Relaxed surfaces of Cr5O12 (Pbcn)

Miller indices refer to the conventional cell with roughly a = 12.3 Å, b = 8.4 Å, c = 8.4 Å. A slab's termination, or an adsorbate's site, needn't be the most stable one. Unless it was free, the lattice is the bulk crystal's, which may come from another functional.

A (010) slab (40 Cr and 96 O atoms), relaxed in r2SCAN+U:
136
Lattice="8.1899 0 0 0 12.0218 0 0 0 30.9313" pbc="T T F"
O 2.885 0.985 7.147
O 1.137 3.243 7.145
O 2.956 8.779 7.145
O 1.212 11.039 7.143
O 7.436 4.954 7.325
O 4.847 7.067 7.324
Cr 2.048 0 8.046
Cr 0.18 3.985 8.134
Cr 3.915 8.037 8.134
O 7.398 2.89 8.998
O 4.887 9.131 8.998
O 0.955 0.86 9.066
O 3.139 11.16 9.065
O 1.222 5.082 9.154
O 2.873 6.94 9.155
Cr 7.354 1.038 9.414
O 3.379 3.086 9.443
O 0.717 8.936 9.443
Cr 4.931 10.983 9.414
O 5.29 0.962 9.468
Cr 3.159 5.001 9.459
Cr 0.936 7.021 9.459
O 6.994 11.059 9.468
O 5.085 5.175 9.554
O 7.199 6.846 9.554
Cr 4.306 2.069 10.392
Cr 7.979 9.953 10.392
Cr 6.143 6.011 10.511
O 7.413 1.205 11.271
O 5.25 2.95 11.253
O 2.937 5.034 11.332
O 1.157 6.987 11.332
O 7.035 9.071 11.253
O 4.872 10.816 11.271
O 3.355 1.211 11.446
O 1.128 2.985 11.423
O 2.966 9.037 11.423
O 0.739 10.81 11.446
O 7.022 5.047 11.496
O 5.263 6.974 11.496
Cr 0.207 2.082 12.279
Cr 2.047 6.011 12.307
Cr 3.888 9.939 12.28
O 1.195 0.959 13.187
O 2.9 11.063 13.187
O 7.46 3.037 13.269
O 1.018 5.161 13.265
O 3.077 6.861 13.265
O 4.824 8.985 13.269
Cr 3.199 1.041 13.366
Cr 7.271 4.963 13.449
Cr 5.013 7.059 13.448
Cr 0.896 10.981 13.366
O 5.109 0.844 13.637
O 3.37 2.975 13.567
O 5.284 5.056 13.629
O 7.001 6.966 13.629
O 0.725 9.047 13.567
O 7.175 11.177 13.637
Cr 6.142 0 14.617
Cr 4.298 3.934 14.552
Cr 7.987 8.088 14.552
O 2.928 0.96 15.334
O 1.167 11.062 15.334
O 5.229 3.041 15.41
O 7.421 4.807 15.37
O 4.864 7.215 15.37
O 7.056 8.981 15.41
O 1.134 3.041 15.521
O 2.961 8.981 15.521
O 7.023 0.96 15.598
O 3.326 4.807 15.561
O 0.769 7.215 15.561
O 5.262 11.062 15.598
Cr 2.048 0 16.315
Cr 0.203 3.934 16.379
Cr 3.892 8.088 16.379
O 1.014 0.844 17.295
O 1.189 5.056 17.302
O 2.906 6.966 17.303
O 3.081 11.178 17.295
O 7.465 2.975 17.364
O 4.82 9.047 17.364
Cr 3.176 4.963 17.483
Cr 0.919 7.059 17.483
Cr 7.294 1.041 17.565
Cr 4.991 10.981 17.565
O 5.29 0.959 17.745
O 3.366 3.037 17.662
O 5.113 5.161 17.667
O 7.172 6.861 17.666
O 0.729 8.985 17.662
O 6.995 11.063 17.745
Cr 6.143 6.011 18.624
Cr 4.302 2.083 18.652
Cr 7.983 9.939 18.652
O 2.927 5.047 19.435
O 1.167 6.974 19.435
O 7.451 1.212 19.485
O 5.224 2.985 19.508
O 7.061 9.037 19.508
O 4.835 10.81 19.485
O 7.032 5.035 19.599
O 5.253 6.988 19.599
O 3.318 1.206 19.66
O 1.155 2.951 19.678
O 2.94 9.071 19.678
O 0.777 10.816 19.66
Cr 2.047 6.011 20.42
Cr 0.211 2.069 20.539
Cr 3.884 9.953 20.539
O 0.99 5.175 21.377
O 3.105 6.846 21.377
O 1.196 0.963 21.463
Cr 3.259 1.039 21.518
O 7.473 3.086 21.488
Cr 7.253 5.001 21.472
Cr 5.031 7.021 21.472
O 4.811 8.936 21.488
Cr 0.836 10.984 21.518
O 2.899 11.059 21.463
O 5.317 5.082 21.777
O 6.968 6.94 21.777
O 5.051 0.862 21.866
O 3.302 2.89 21.933
O 0.792 9.132 21.933
O 7.234 11.162 21.865
Cr 4.275 3.985 22.798
Cr 8.01 8.037 22.798
Cr 6.142 0 22.885
O 3.343 4.955 23.607
O 0.753 7.068 23.607
O 6.978 0.982 23.788
O 5.233 3.243 23.786
O 7.053 8.779 23.787
O 5.304 11.037 23.784

A (112) slab (60 Cr and 144 O atoms), relaxed in r2SCAN+U:
204
Lattice="14.5593 0 0 -5.2939 15.8436 0 0 0 25.9148" pbc="T T F"
O 1.249 3.164 7.097
O -2.601 9.371 7.221
O 6.732 0.985 7.32
O 0.122 9.749 7.378
O 4.792 6.049 7.578
O 8.824 8.901 7.914
Cr 7.414 9.951 7.89
O -0.911 5.144 8.091
Cr -1.485 10.08 8.074
O -1.706 11.635 8.064
O 5.925 8.984 8.206
O 11.052 4.512 8.303
O 1.338 0.836 8.392
Cr 1.472 9.183 8.375
O 1.129 12.665 8.382
Cr 1.259 2.525 8.529
O 3.319 8.571 8.704
Cr 7.328 0.987 8.762
O 8.587 2.137 8.821
O 5.271 3.748 8.81
O 13.222 0.313 8.885
O 7.434 11.428 8.884
Cr 12.401 5.311 9.014
Cr 5.022 5.395 8.984
O 10.064 11.631 9.009
O 0.741 7.654 9.072
O 2.666 15.325 9.102
O 5.313 15.497 9.148
Cr 10.025 3.251 9.172
O 9.388 6.599 9.223
O -0.636 14.52 9.239
O -0.052 2.891 9.312
O 12.192 6.936 9.267
Cr 9.184 8.126 9.448
Cr 4.686 9.204 9.354
Cr -4.861 15.384 9.379
O 2.662 3.134 9.451
O 4.486 10.733 9.533
O 6.316 6.186 9.725
O -1.457 9.512 9.677
O 1.709 10.436 9.681
Cr 8.783 12.118 9.749
O 8.679 13.752 9.692
O -3.258 14.44 9.657
Cr 11.869 0.5 9.798
Cr 4.43 2.315 9.776
Cr 1.489 12.117 9.795
O 6.139 1.404 9.853
O 11.4 2.205 9.945
O 3.683 5.585 9.935
Cr 4.023 14.34 10.036
O 10.497 8.832 10.133
Cr -1.753 14.926 10.246
O 2.878 12.866 10.347
O 3.535 0.742 10.369
O 7.859 8.385 10.407
O 12.629 4.594 10.489
O 1.071 5.441 10.552
Cr 0.851 7.074 10.636
Cr -2.315 8.209 10.714
O 5.517 13.289 10.725
O 9.856 4.033 10.885
O 5.094 8.527 10.899
O 0.279 12.379 10.895
O 7.18 3.748 11.026
Cr 2.616 4.354 10.99
O 0.294 0.208 11.11
O -2.796 11.606 11.085
O 6.833 15.815 11.234
Cr 6.612 7.203 11.306
O 2.07 7.758 11.309
O 8.799 11.611 11.33
O 4.219 3.194 11.462
O -0.582 7.52 11.512
Cr 11.658 3.364 11.606
O 3.811 15.228 11.646
Cr 8.364 4.423 11.766
O 8.103 6.054 11.837
O 11.206 6.88 11.833
O -1.47 14.256 11.76
O 1.415 3.122 11.917
O 5.886 10.954 12.044
O 1.166 14.734 11.981
O 13.325 2.608 12.183
Cr 5.762 12.593 12.215
O 5.459 6.007 12.353
O -2.149 9.36 12.389
O 3.255 10.331 12.48
Cr -2.545 11.061 12.511
O -4.576 13.798 12.547
O 10.699 2.003 12.633
O 2.872 5.446 12.59
Cr -0.044 13.253 12.563
Cr -4.799 15.409 12.635
Cr 2.468 15.444 12.631
O 0.608 9.765 12.748
O 7.569 1.237 12.822
O 9.354 8.74 12.794
Cr 4.941 9.426 12.756
O 4.802 0.961 12.867
Cr 0.096 3.329 12.871
O 6.698 8.43 12.921
Cr 4.537 2.476 13.044
O -0.169 4.844 13.047
O 7.201 13.218 12.994
O 11.623 4.568 13.093
O 4.544 12.909 13.121
O -1.269 11.884 13.167
Cr 8.957 12.223 13.159
O 1.76 0.359 13.325
O 8.493 3.802 13.282
Cr 4.138 6.24 13.28
Cr 11.43 6.205 13.284
O 3.915 7.851 13.368
Cr -0.617 8.396 13.352
Cr 1.883 10.588 13.404
O 10.643 11.318 13.435
O 1.487 12.289 13.526
O 8.439 15.641 13.562
O 5.867 3.197 13.732
Cr 8.136 9.056 13.7
O -1.827 6.915 13.934
O 8.013 10.695 13.87
O 3.217 2.683 13.997
Cr 10.828 1.382 14.149
O 2.692 14.769 14.082
O 5.795 15.594 14.078
O 0.809 7.393 14.155
Cr 7.534 2.441 14.309
O 10.087 6.42 14.269
O -0.08 14.129 14.403
O 0.414 2.611 14.453
O 5.099 10.038 14.584
O -2.731 13.891 14.605
Cr 7.286 14.446 14.609
O 7.065 5.834 14.681
O 4.339 5.597 14.805
O 2.134 10.043 14.83
Cr 2.016 1.451 14.925
O 12.012 2.057 14.889
O 9.336 1.772 15.029
O -0.941 9.27 15.02
O 8.804 13.122 15.015
O 8.381 8.36 15.19
Cr 1.654 13.44 15.2
Cr -1.513 14.575 15.279
O 3.561 0.364 15.363
O 6.563 1.211 15.426
O 1.098 5.063 15.546
O 6.039 13.264 15.508
O 11.02 8.782 15.568
Cr 1.092 6.723 15.669
O 3.401 12.816 15.781
Cr 9.875 7.309 15.879
O 0.95 0.22 15.98
O 7.792 3.6 15.969
Cr 0.202 3.49 16.139
O 13.053 4.401 16.062
Cr 7.323 5.305 16.117
Cr -2.15 9.532 16.12
O 5.219 7.896 16.223
Cr 5.115 9.531 16.166
O -2.37 11.213 16.233
O 0.796 12.137 16.237
O 7.582 15.462 16.19
O 2.597 7.209 16.258
O 9.412 10.916 16.381
O 1.971 2.671 16.464
Cr 4.2 6.264 16.536
Cr 4.714 13.523 16.467
O 4.684 2.914 16.603
Cr 9.213 12.445 16.561
O 1.706 14.712 16.648
Cr 9.167 2.554 16.743
O -0.025 7.128 16.676
O 4.51 15.05 16.691
O 8.585 6.151 16.767
O 11.232 6.324 16.813
O -1.402 13.995 16.843
Cr 14.17 0.41 16.931
Cr 6.791 0.494 16.901
O 3.834 10.018 16.905
O 5.97 5.492 17.03
O 6.464 10.221 17.03
O -0.639 2.057 17.105
O 10.605 3.668 17.093
Cr 11.864 4.818 17.153
O -3.98 13.077 17.211
Cr 3.374 3.28 17.386
O 3.295 4.969 17.523
O -1.79 8.983 17.533
Cr -2.133 12.465 17.54
O 8.139 1.293 17.612
O 7.973 12.665 17.708
O 5.544 0.661 17.824
Cr 0.823 11.569 17.84
O 1.044 10.014 17.851
Cr 6.484 11.698 18.025
O 5.074 12.748 18.001
O 9.106 15.6 18.337
O -0.783 11.9 18.537
O 12.46 4.82 18.595
O 1.94 12.278 18.694
O 3.384 2.641 18.818
